Relaxed point defects in MgBeTe2 (I-42d)

Each is one defect in a periodic cell, named by the atoms that it adds and removes. Nearby atoms may have rearranged, and its site needn't be the most stable one. Unless it was free, the lattice is the bulk crystal's, which may come from another functional.

Mg in place of one Te atom (Be12Mg13Te23, charge -4), loosely relaxed in r2SCAN:
48
Lattice="3.0737 -9.2211 -5.8726 3.0737 9.2211 -5.8726 9.2211 -3.0737 5.8726" pbc="T T T"
Mg 6.933 0.003 -10.874
Mg 6.159 -3.091 -8.849
Te 4.431 -4.767 -7.46
Te 4.768 1.244 -7.41
Te 7.761 -1.378 -7.323
Be 3.814 -6.947 -6.039
Be 6.187 -0.128 -5.872
Mg 3.158 2.951 -5.891
Mg 9.299 -3.122 -5.811
Mg 3.139 -3.023 -5.737
Mg 5.978 -7.142 -4.859
Te 13.592 -4.618 -4.486
Te 7.549 1.506 -4.48
Te 11.119 -1.542 -4.397
Te 4.923 4.543 -4.447
Te 7.502 -4.556 -4.345
Te 4.876 -1.453 -4.3
Mg 3.363 -6.53 -3.548
Be 5.886 -9.256 -3.287
Be 6.172 -3.055 -2.969
Be 6.264 3.021 -3.022
Be 12.397 -3.12 -2.934
Mg 9.255 -0.057 -2.944
Be 12.322 3.052 -2.887
Mg 9.195 -6.084 -2.832
Mg 2.168 0.844 -1.785
Te 4.617 -4.497 -1.637
Te 4.757 1.837 -1.569
Te 7.694 -8.007 -1.495
Te 7.775 4.386 -1.544
Te 10.818 -10.334 -1.45
Te 10.819 -4.305 -1.395
Te 1.548 -1.896 -1.417
Te 7.695 -1.796 -1.421
Te 10.767 1.737 -1.433
Mg 6.222 -6.146 -0.109
Be 3.142 -3.211 -0.131
Mg 6.018 -0.019 -0.068
Be 9.264 -9.093 0.025
Be 9.256 -3.033 0.043
Be 9.208 3.083 -0.018
Te 4.377 -1.685 1.42
Te 7.762 1.644 1.352
Te 7.986 -4.614 1.479
Te 10.437 -1.437 1.505
Te 10.519 -7.657 1.557
Be 9.052 0.209 2.786
Mg 6.288 -2.992 2.963

Mg in place of one Te atom (Be12Mg13Te23, charge -1, atomic moments summing to 0.3 μB), loosely relaxed in r2SCAN:
48
Lattice="3.0737 -9.2211 -5.8726 3.0737 9.2211 -5.8726 9.2211 -3.0737 5.8726" pbc="T T T"
Mg 6.168 -3.001 -8.905
Mg 6.812 2.289 -8.79
Be 8.827 0.509 -8.102
Te 4.601 -4.802 -7.468
Te 4.643 1.179 -7.343
Te 7.641 -1.369 -7.163
Be 6.167 -6.083 -6.132
Mg 3.123 3.067 -5.961
Mg 3.082 -8.987 -5.784
Mg 9.25 -3.156 -5.782
Be 6.061 -0.091 -5.788
Be 12.438 -0.024 -5.748
Mg 5.616 -8.103 -4.72
Te 13.551 -4.592 -4.485
Te 7.444 1.511 -4.45
Te 4.893 4.642 -4.485
Te 7.365 -4.699 -4.425
Te 11.063 -1.589 -4.368
Te 4.788 -1.583 -4.334
Be 6.215 3.115 -3.06
Mg 9.226 -0.034 -2.962
Mg 9.172 -6.198 -2.934
Be 12.304 -3.158 -2.915
Be 6.095 -3.15 -2.944
Mg 2.993 0.028 -2.925
Te 10.747 -10.44 -1.562
Te 4.663 1.872 -1.633
Te 7.704 4.41 -1.559
Te 4.557 -4.43 -1.533
Te 10.737 -4.417 -1.462
Te 1.444 -1.757 -1.475
Te 7.662 -1.847 -1.513
Te 10.748 1.79 -1.511
Te 7.812 -7.957 -1.257
Be 3.046 -3.041 -0.122
Mg 6.109 0.004 -0.114
Be 9.212 3.102 -0.077
Mg 6.154 -6.102 -0.024
Be 9.207 -3.097 -0.029
Mg 12.248 -6.246 0.052
Te 10.485 -1.505 1.392
Te 4.181 -1.369 1.365
Te 7.892 1.565 1.37
Te 7.947 -4.594 1.474
Te 10.667 -7.848 1.64
Mg 6.093 -2.938 2.826
Be 9.2 0.05 2.843
Be 9.27 -6.207 2.89

Mg in place of one Te atom (Be12Mg13Te23, charge -3, atomic moments summing to 0.3 μB), loosely relaxed in r2SCAN:
48
Lattice="3.0737 -9.2211 -5.8726 3.0737 9.2211 -5.8726 9.2211 -3.0737 5.8726" pbc="T T T"
Mg 7.03 0.024 -10.867
Mg 6.155 -3.142 -8.815
Te 4.423 -4.793 -7.413
Te 7.755 -1.362 -7.364
Te 4.765 1.276 -7.426
Be 3.771 -6.936 -6.089
Be 6.177 -0.112 -5.89
Mg 3.17 2.969 -5.883
Mg 9.249 -3.148 -5.838
Mg 3.113 -3.005 -5.741
Mg 5.965 -7.142 -4.92
Te 13.667 -4.586 -4.455
Te 7.527 1.498 -4.464
Te 7.436 -4.606 -4.361
Te 11.08 -1.56 -4.417
Te 4.939 4.539 -4.413
Te 4.87 -1.446 -4.319
Mg 3.284 -6.436 -3.555
Be 6.055 -9.234 -3.201
Be 6.145 -3.06 -2.985
Be 6.255 3.008 -2.974
Mg 9.211 -6.069 -2.86
Be 12.405 -3.099 -2.939
Mg 9.258 -0.049 -2.938
Be 12.306 3.063 -2.866
Mg 2.156 0.819 -1.843
Te 4.594 -4.49 -1.643
Te 7.651 -7.991 -1.549
Te 7.706 -1.827 -1.458
Te 4.733 1.794 -1.526
Te 7.777 4.365 -1.509
Te 10.808 -10.331 -1.434
Te 10.822 -4.299 -1.419
Te 1.55 -1.889 -1.371
Te 10.776 1.742 -1.423
Mg 6.184 -6.139 -0.096
Be 3.157 -3.204 -0.095
Mg 6.093 -0.043 -0.085
Be 9.203 -9.115 -0.003
Be 9.257 -3.043 0.029
Be 9.261 3.099 0.002
Te 4.445 -1.682 1.441
Te 7.801 1.651 1.358
Te 10.455 -7.644 1.519
Te 7.988 -4.622 1.472
Te 10.434 -1.438 1.488
Be 9.062 0.197 2.796
Mg 6.304 -3.036 2.996

Be in place of one Te atom (Be13Mg12Te23, charge +2), loosely relaxed in r2SCAN:
48
Lattice="3.0737 -9.2211 -5.8726 3.0737 9.2211 -5.8726 9.2211 -3.0737 5.8726" pbc="T T T"
Mg 6.074 -3.1 -8.79
Be 9.273 -0.132 -8.636
Mg 5.834 3.352 -8.558
Te 4.586 -4.956 -7.298
Te 7.614 -1.259 -7.344
Te 4.584 1.272 -7.345
Be 6.11 0.027 -5.855
Be 12.24 0.001 -5.854
Be 6.072 6.129 -5.883
Be 6.015 -6.276 -5.839
Mg 9.105 -3.098 -5.813
Mg 9.174 3.069 -5.82
Mg 3.32 -8.989 -5.69
Te 7.282 -4.735 -4.383
Te 13.646 -4.512 -4.417
Te 4.863 -1.558 -4.437
Te 10.975 -1.543 -4.422
Te 7.384 1.52 -4.356
Te 4.847 4.61 -4.371
Be 6.106 -3.087 -2.962
Be 12.274 -3.066 -2.974
Mg 3.018 -0.075 -3.027
Be 6.232 3.155 -2.983
Mg 9.213 -6.13 -2.941
Mg 9.241 0.009 -2.914
Be 12.216 3.147 -2.916
Mg 9.315 6.139 -2.778
Te 7.631 -7.917 -1.48
Te 10.755 -4.337 -1.492
Te 7.694 -1.848 -1.519
Te 10.748 1.844 -1.452
Te 10.798 -10.447 -1.372
Te 4.598 -4.317 -1.428
Te 1.505 -1.736 -1.399
Te 4.547 1.672 -1.394
Te 7.642 4.385 -1.423
Mg 12.28 -6.148 -0.041
Be 9.22 -3.08 -0.022
Mg 6.349 0.006 -0.017
Mg 12.245 0.003 0.019
Be 9.272 3.145 0.016
Be 3.163 0.661 0.518
Te 10.411 -7.6 1.438
Te 4.288 -1.422 1.404
Te 7.901 -4.567 1.464
Te 10.456 -1.542 1.469
Te 7.999 1.6 1.498
Be 9.203 -0.005 2.945

Be in place of one Te atom (Be13Mg12Te23, charge +4), loosely relaxed in r2SCAN:
48
Lattice="3.0737 -9.2211 -5.8726 3.0737 9.2211 -5.8726 9.2211 -3.0737 5.8726" pbc="T T T"
Mg 6.077 -3.14 -8.906
Be 9.403 -0.424 -8.402
Mg 5.72 3.339 -8.426
Te 4.467 -4.864 -7.345
Te 7.524 -1.341 -7.34
Te 4.524 1.183 -7.301
Be 6.32 -5.805 -6.285
Be 6.077 6.077 -5.861
Mg 9.159 -2.987 -5.825
Be 6.086 -0.01 -5.828
Be 12.198 -0.031 -5.753
Mg 9.15 3.042 -5.77
Be 9.181 -6.201 -5.738
Te 4.808 4.542 -4.456
Te 7.444 -4.803 -4.444
Te 4.866 -1.58 -4.38
Te 7.369 1.475 -4.386
Te 13.401 -4.681 -4.332
Te 10.961 -1.569 -4.332
Be 6.114 3.048 -3.07
Mg 2.947 -0.115 -3.024
Be 12.173 -3.114 -2.881
Mg 9.177 -0.005 -2.898
Be 12.195 3.072 -2.895
Be 6.037 -2.981 -2.808
Mg 9.199 -6.257 -2.693
Te 7.67 -1.854 -1.454
Te 4.591 1.783 -1.504
Te 7.557 4.308 -1.451
Te 10.65 -10.477 -1.387
Te 7.578 -8.012 -1.363
Te 4.616 -4.38 -1.427
Te 10.674 -4.368 -1.382
Te 1.514 -1.845 -1.448
Te 10.693 1.789 -1.431
Mg 11.867 5.791 -0.293
Mg 6.072 -0.173 -0.007
Mg 12.174 -0.071 0.011
Be 9.183 3.037 -0.005
Mg 12.222 -6.139 0.091
Be 9.12 -3.132 0.072
Te 7.756 1.55 1.396
Te 10.369 -7.655 1.485
Te 10.384 -1.56 1.51
Te 4.184 -1.524 1.468
Te 7.839 -4.61 1.557
Mg 6.07 -2.98 2.896
Be 9.18 -0.16 3.046

Be in place of one Te atom (Be13Mg12Te23, charge -2), loosely relaxed in r2SCAN:
48
Lattice="3.0737 -9.2211 -5.8726 3.0737 9.2211 -5.8726 9.2211 -3.0737 5.8726" pbc="T T T"
Mg 6.381 2.455 -9.109
Mg 6.129 -3.009 -8.844
Te 4.614 -4.867 -7.419
Te 7.686 -1.266 -7.301
Te 4.578 1.22 -7.287
Be 6.052 -6.38 -5.951
Mg 9.182 -3.073 -5.819
Be 6.112 -0.059 -5.848
Mg 3.271 -8.672 -5.566
Te 7.36 -4.663 -4.452
Te 13.593 -4.528 -4.468
Be 5.415 -7.689 -4.429
Te 4.82 -1.578 -4.388
Te 11.034 -1.553 -4.357
Te 7.443 1.524 -4.43
Te 4.87 4.634 -4.444
Mg 9.107 -6.18 -2.951
Be 6.103 -3.159 -2.956
Be 6.178 3.092 -3.014
Be 12.293 -3.137 -2.905
Mg 3.035 0.011 -2.931
Mg 9.205 -0.017 -2.918
Be 6.036 -8.94 -2.836
Te 4.538 -4.488 -1.582
Te 4.653 1.834 -1.595
Te 10.739 -10.444 -1.495
Te 10.714 -4.408 -1.467
Te 7.624 -1.827 -1.47
Te 10.737 1.825 -1.461
Te 7.671 4.404 -1.498
Te 1.475 -1.669 -1.36
Te 7.747 -7.965 -1.334
Be 3.073 -3.073 -0.074
Mg 12.262 -6.239 0.011
Mg 6.151 -6.127 -0.034
Be 9.195 -3.082 -0.017
Mg 6.051 0.023 -0.016
Mg 12.294 0.005 -0.018
Be 9.209 3.144 -0.007
Be 9.295 -9.182 0.106
Te 4.263 -1.496 1.446
Te 10.454 -1.513 1.442
Te 7.893 1.587 1.414
Te 7.941 -4.601 1.484
Te 10.587 -7.742 1.635
Mg 6.118 -2.991 2.897
Be 9.161 0.063 2.9
Be 9.257 -6.105 2.991

Be in place of one Te atom (Be13Mg12Te23, charge -4), loosely relaxed in r2SCAN:
48
Lattice="3.0737 -9.2211 -5.8726 3.0737 9.2211 -5.8726 9.2211 -3.0737 5.8726" pbc="T T T"
Be 8.964 0.08 -8.957
Mg 6.151 -3.076 -8.853
Te 4.496 -4.786 -7.39
Te 4.688 1.276 -7.386
Te 7.667 -1.346 -7.299
Be 6.098 -0.056 -5.884
Mg 3.122 3 -5.892
Mg 3.042 -3.062 -5.763
Mg 9.232 -3.088 -5.811
Be 5.341 -6.31 -5.655
Mg 3.459 -8.823 -5.584
Be 5.278 -7.841 -4.483
Te 13.611 -4.585 -4.469
Te 7.523 1.504 -4.503
Te 7.402 -4.506 -4.372
Te 11.089 -1.543 -4.394
Te 4.911 4.566 -4.436
Te 4.791 -1.453 -4.291
Mg 3.589 -6.58 -3.432
Be 6.268 3.003 -3.016
Mg 9.097 -6.095 -2.918
Be 12.366 -3.112 -2.927
Be 6.159 -3.041 -2.893
Mg 9.221 -0.055 -2.936
Be 12.358 2.996 -2.943
Mg 2.986 0.147 -2.627
Te 4.586 -4.405 -1.555
Te 10.781 -10.524 -1.476
Te 7.751 -8.027 -1.461
Te 4.726 1.95 -1.536
Te 7.739 4.367 -1.492
Te 10.752 -4.335 -1.437
Te 1.459 -1.836 -1.423
Te 7.637 -1.73 -1.359
Te 10.747 1.755 -1.449
Mg 6.196 -6.169 -0.163
Be 3.093 -3.123 -0.074
Be 9.32 -9.172 0.014
Be 9.214 -3.05 0.031
Mg 5.958 0.078 0.035
Be 9.215 3.095 0.033
Te 7.973 -4.67 1.443
Te 4.316 -1.638 1.475
Te 10.474 -1.503 1.513
Te 7.848 1.59 1.461
Te 10.578 -7.77 1.585
Mg 6.203 -3.068 2.889
Be 9.107 0.057 2.935

Be in place of one Te atom (Be13Mg12Te23, charge +3, atomic moments summing to 0.3 μB), loosely relaxed in r2SCAN:
48
Lattice="3.0737 -9.2211 -5.8726 3.0737 9.2211 -5.8726 9.2211 -3.0737 5.8726" pbc="T T T"
Mg 6.104 -3.058 -8.829
Mg 5.828 3.375 -8.499
Be 9.435 -0.338 -8.374
Te 4.542 -4.822 -7.326
Te 7.615 -1.311 -7.27
Te 4.619 1.243 -7.348
Be 6.278 -5.784 -6.076
Be 6.121 0.033 -5.828
Be 12.291 0.001 -5.833
Mg 9.187 3.061 -5.825
Be 6.116 6.091 -5.832
Mg 3.123 -9.114 -5.733
Mg 9.175 -3.076 -5.749
Te 13.572 -4.559 -4.405
Te 4.863 -1.505 -4.396
Te 11.019 -1.512 -4.387
Te 7.418 1.505 -4.352
Te 4.827 4.587 -4.399
Te 7.336 -4.636 -4.298
Mg 2.993 -0.001 -3.095
Be 12.107 3.038 -3.065
Be 6.378 3.261 -3.138
Be 12.266 -3.063 -2.952
Mg 9.241 -6.142 -2.924
Be 6.104 -3.002 -2.913
Mg 9.248 0.003 -2.877
Mg 9.304 6.119 -2.777
Te 10.721 -4.291 -1.482
Te 7.65 -1.774 -1.459
Te 10.799 -10.44 -1.399
Te 7.688 -7.922 -1.427
Te 4.63 -4.299 -1.407
Te 1.587 -1.724 -1.368
Te 10.779 1.852 -1.447
Te 7.619 4.369 -1.41
Te 4.34 1.606 -1.223
Mg 12.266 -6.039 -0.012
Be 9.191 -3.043 -0.028
Be 2.887 -0.023 -0.042
Mg 12.26 -0.038 -0.023
Be 9.247 3.116 -0.004
Mg 6.268 0.03 0.089
Te 10.458 -7.592 1.434
Te 10.433 -1.502 1.447
Te 7.898 -4.556 1.452
Te 4.285 -1.475 1.503
Te 7.997 1.604 1.503
Be 9.207 0.01 2.932

Be in place of one Te atom (Be13Mg12Te23, charge -1, atomic moments summing to 0.4 μB), relaxed in r2SCAN:
48
Lattice="3.0737 -9.2211 -5.8726 3.0737 9.2211 -5.8726 9.2211 -3.0737 5.8726" pbc="T T T"
Mg 6.48 2.566 -8.955
Mg 6.128 -3.005 -8.845
Be 9.038 0.248 -8.615
Te 4.587 -4.859 -7.437
Te 7.667 -1.294 -7.254
Te 4.616 1.226 -7.318
Be 5.935 -6.391 -6.028
Mg 3.097 3.088 -5.902
Mg 9.139 -3.145 -5.787
Be 6.103 -0.056 -5.826
Be 12.346 0.008 -5.781
Mg 3.359 -8.735 -5.722
Te 13.653 -4.48 -4.486
Be 5.442 -7.718 -4.412
Te 7.27 -4.769 -4.426
Te 4.816 -1.597 -4.398
Te 11.001 -1.574 -4.373
Te 7.416 1.527 -4.404
Te 4.871 4.653 -4.424
Mg 3.041 -0.002 -2.971
Be 6.16 3.106 -2.984
Mg 9.146 -6.187 -2.943
Be 6.09 -3.164 -2.948
Be 12.308 -3.116 -2.933
Mg 9.204 -0.015 -2.918
Te 4.612 1.821 -1.588
Te 10.755 -10.435 -1.493
Te 4.546 -4.436 -1.509
Te 10.734 -4.397 -1.485
Te 7.629 -1.842 -1.483
Te 10.753 1.822 -1.474
Te 7.669 4.411 -1.492
Te 1.496 -1.693 -1.399
Te 7.728 -7.954 -1.339
Mg 6.09 0.033 -0.05
Mg 12.247 -6.233 0.002
Mg 6.148 -6.125 0.019
Be 9.205 -3.09 -0.026
Be 3.055 -3.033 -0.032
Be 9.254 3.169 -0.028
Te 10.468 -1.514 1.42
Te 7.92 1.604 1.391
Te 7.95 -4.591 1.495
Te 4.217 -1.381 1.464
Te 10.609 -7.791 1.615
Mg 6.094 -2.97 2.899
Be 9.17 0.059 2.867
Be 9.264 -6.136 2.971

Be in place of one Te atom (Be13Mg12Te23, charge -3, atomic moments summing to 0.4 μB), loosely relaxed in r2SCAN:
48
Lattice="3.0737 -9.2211 -5.8726 3.0737 9.2211 -5.8726 9.2211 -3.0737 5.8726" pbc="T T T"
Be 8.915 0.07 -8.851
Mg 6.137 -3.061 -8.841
Te 4.486 -4.793 -7.399
Te 4.727 1.292 -7.425
Te 7.664 -1.359 -7.264
Be 6.115 -0.034 -5.879
Mg 3.15 3.015 -5.925
Mg 9.203 -3.141 -5.78
Mg 3.551 -8.881 -5.689
Be 5.335 -6.23 -5.614
Te 13.649 -4.56 -4.49
Be 5.227 -7.801 -4.392
Te 7.33 -4.605 -4.385
Te 11.063 -1.561 -4.399
Te 7.47 1.516 -4.443
Te 4.891 4.585 -4.411
Te 4.82 -1.497 -4.349
Mg 3.645 -6.39 -3.316
Mg 9.107 -6.144 -2.932
Be 6.153 -3.064 -2.896
Be 12.38 -3.1 -2.949
Mg 9.236 -0.031 -2.949
Be 6.187 3.019 -2.947
Mg 3.049 0.057 -2.786
Te 10.798 -10.537 -1.477
Te 4.607 -4.359 -1.463
Te 10.752 -4.338 -1.486
Te 1.506 -1.836 -1.457
Te 10.766 1.767 -1.462
Te 4.605 1.892 -1.48
Te 7.713 4.36 -1.488
Te 7.712 -8.034 -1.449
Te 7.669 -1.756 -1.414
Mg 6.189 -6.177 -0.093
Be 9.298 -9.216 -0.002
Be 3.091 -3.077 -0.013
Be 9.237 -3.062 0.005
Mg 6.006 0.047 -0.005
Be 9.239 3.101 0.007
Mg 12.232 -6.136 0.066
Te 7.881 1.575 1.432
Te 10.571 -7.774 1.549
Te 7.984 -4.651 1.451
Te 4.301 -1.554 1.511
Te 10.504 -1.509 1.473
Be 9.276 -6.215 2.923
Mg 6.173 -3.056 2.895
Be 9.127 0.035 2.908

One interstitial Mg atom (Be24Mg25Te48, charge +2), relaxed in r2SCAN:
97
Lattice="-9.2211 -9.2211 -5.8726 9.2211 -9.2211 -5.8726 6.1474 -6.1474 11.7452" pbc="T T T"
Te 1.805 -16.918 -10.27
Mg -0.017 -15.388 -8.816
Te 1.528 -13.581 -7.36
Te -4.643 -13.591 -7.315
Te 1.659 -19.618 -7.201
Mg 3.007 -15.435 -5.934
Be -0.024 -12.341 -5.883
Be 6.041 -12.258 -5.937
Mg -3.105 -9.263 -5.876
Mg 3.054 -9.227 -5.856
Be -0.007 -18.42 -5.808
Te 4.923 -19.946 -4.378
Te 1.262 -16.899 -4.354
Te -1.282 -13.856 -4.396
Te 4.786 -13.846 -4.401
Mg 7.691 -13.848 -4.402
Te -4.916 -10.802 -4.394
Te 1.253 -10.806 -4.436
Te 7.455 -10.839 -4.386
Te 4.929 -7.755 -4.416
Te -1.276 -7.72 -4.426
Be -0.019 -9.282 -2.986
Be -6.115 -9.209 -2.95
Mg -3.099 -6.189 -3.01
Mg 3.141 -6.163 -2.999
Mg 3.053 -18.479 -2.921
Be -0.02 -15.366 -2.907
Be 6.043 -15.439 -2.869
Mg -3.083 -12.319 -2.934
Mg 3.004 -12.266 -2.862
Be 6.154 -9.253 -2.884
Mg 9.385 -12.128 -2.689
Te 1.656 -8.082 -1.605
Te 4.616 -22.798 -1.477
Te -1.551 -16.654 -1.462
Te 7.673 -14.079 -1.469
Te -1.535 -10.506 -1.473
Te 7.694 -7.98 -1.45
Te -4.583 -7.944 -1.484
Te -1.546 -4.392 -1.46
Te 4.587 -16.681 -1.429
Te 1.525 -14.115 -1.439
Te 4.642 -10.537 -1.444
Mg 0.161 -6.346 -0.25
Mg 6.147 -18.485 0.034
Be 3.052 -15.38 0.033
Be 9.255 -15.404 0.019
Mg -0.02 -12.315 0.019
Be 3.105 -9.269 0.02
Be -3.073 -9.229 -0.042
Mg 6.14 -6.168 0.007
Be 3.024 -3.081 -0.012
Mg -6.077 -12.313 0.064
Mg 6.123 -12.289 0.09
Te -1.769 -7.634 1.447
Te 4.319 -20.002 1.484
Te 1.792 -16.933 1.476
Te 7.939 -16.9 1.465
Te -1.83 -13.852 1.461
Te 4.335 -13.864 1.495
Te 10.489 -13.829 1.462
Te 1.804 -10.78 1.466
Te 7.956 -10.761 1.496
Te 4.304 -7.678 1.468
Te 1.641 -4.627 1.467
Be 9.202 -18.461 2.915
Mg 0.003 -15.366 2.915
Mg 12.306 -15.362 2.914
Be -3.054 -12.306 2.941
Mg 6.124 -9.218 2.942
Be 3.049 -18.462 2.956
Mg 6.134 -15.394 2.973
Be 3.068 -12.314 2.953
Be 9.217 -12.31 2.958
Mg 0.023 -9.255 2.959
Be 3.019 -6.175 2.95
Te 4.593 -17.207 4.414
Te 10.732 -17.156 4.373
Te 1.529 -13.581 4.412
Te 7.682 -13.581 4.414
Te 10.753 -11.056 4.427
Te -1.536 -11.033 4.409
Te 4.61 -11.042 4.401
Te 1.528 -7.442 4.423
Te 4.577 -4.899 4.39
Mg -3.045 -15.363 5.843
Be 0 -12.31 5.868
Be 6.14 -12.312 5.868
Be 12.308 -12.322 5.875
Mg 3.086 -9.249 5.87
Mg 9.205 -9.239 5.877
Be 6.131 -6.173 5.865
Te 1.261 -10.759 7.328
Te 4.873 -7.714 7.348
Te 7.411 -10.791 7.356
Be 6.185 -9.214 8.796
Te 7.683 -7.956 10.261

One interstitial Be atom (Be25Mg24Te48, charge +2), loosely relaxed in r2SCAN:
97
Lattice="-9.2211 -9.2211 -5.8726 9.2211 -9.2211 -5.8726 6.1474 -6.1474 11.7452" pbc="T T T"
Te 1.787 -16.852 -10.316
Mg -0.027 -15.341 -8.813
Te 1.528 -13.534 -7.357
Te 1.576 -19.659 -7.337
Te -4.594 -13.545 -7.339
Be -0.01 -18.421 -5.878
Mg -3.063 -15.357 -5.876
Mg 2.931 -15.346 -5.852
Be -6.117 -12.291 -5.88
Be -0.017 -12.283 -5.877
Be 6.123 -12.221 -5.836
Te 4.876 -19.967 -4.415
Te 1.247 -16.917 -4.376
Te 4.871 -13.862 -4.377
Te -1.267 -13.818 -4.407
Te 7.437 -10.752 -4.4
Te -4.861 -10.714 -4.414
Te 1.263 -10.738 -4.432
Te -1.239 -7.687 -4.45
Te 4.898 -7.674 -4.413
Be -6.267 -9.247 -3.075
Mg -3.083 -6.145 -3.136
Be 0.004 -9.209 -2.951
Mg 3.08 -18.437 -2.93
Be -0.018 -15.356 -2.931
Mg -3.074 -12.289 -2.948
Mg 9.248 -12.265 -2.922
Mg 2.969 -12.227 -2.871
Be 6.16 -9.201 -2.946
Mg 3.122 -6.141 -2.93
Be 6.16 -15.359 -2.795
Te 4.62 -22.752 -1.479
Te -1.543 -16.634 -1.474
Te 1.538 -14.111 -1.468
Te -1.53 -10.479 -1.483
Te 4.638 -10.502 -1.498
Te 1.562 -7.96 -1.499
Te 7.689 -7.938 -1.474
Te 4.615 -16.644 -1.442
Te 7.717 -14.073 -1.448
Te -4.526 -7.819 -1.385
Te -1.657 -4.502 -1.349
Be -3.054 -6.113 -0.073
Mg 6.123 -24.561 -0.028
Be 3.08 -21.493 -0.004
Mg 0.029 -18.424 -0.033
Mg 6.169 -18.435 0.027
Be -3.063 -15.353 -0.022
Be 3.075 -15.359 0.02
Be 9.244 -15.36 0.019
Mg -6.132 -12.298 -0.023
Mg -0.009 -12.308 -0.009
Mg 6.149 -12.286 0.021
Be -3.049 -9.288 0.009
Be 3.102 -9.224 -0.027
Mg 0.154 -6.161 0.026
Te 1.825 -10.767 1.417
Te 4.354 -7.686 1.442
Te 4.342 -19.957 1.459
Te 1.801 -16.896 1.469
Te 7.969 -16.886 1.472
Te -1.808 -13.831 1.458
Te 4.349 -13.831 1.465
Te 10.519 -13.822 1.462
Te 7.969 -10.752 1.452
Te -1.805 -7.644 1.478
Te 1.841 -4.569 1.49
Be 3.079 -18.423 2.929
Be 9.225 -18.42 2.935
Mg 0.003 -15.356 2.924
Mg 6.158 -15.358 2.939
Be -3.066 -12.287 2.912
Be 3.083 -12.294 2.913
Be 9.241 -12.279 2.922
Mg 6.162 -9.215 2.91
Be 3.111 -6.146 2.92
Mg 12.307 -15.345 2.954
Mg 0.124 -9.271 2.978
Te 4.616 -17.166 4.393
Te 10.765 -17.166 4.411
Te 1.534 -13.542 4.38
Te 7.705 -13.549 4.382
Te -1.543 -10.989 4.366
Te 4.618 -11.018 4.372
Te 10.772 -11.017 4.392
Te 1.555 -7.387 4.391
Te 4.625 -4.874 4.389
Mg 3.084 -15.348 5.82
Be 0.006 -12.26 5.821
Be 6.151 -12.287 5.816
Mg 3.092 -9.22 5.827
Mg 9.23 -15.336 5.872
Te 7.456 -10.783 7.31
Te 1.253 -10.713 7.3
Te 4.871 -7.681 7.328
Be 6.4 -9.055 8.572
Te 7.675 -7.955 10.287
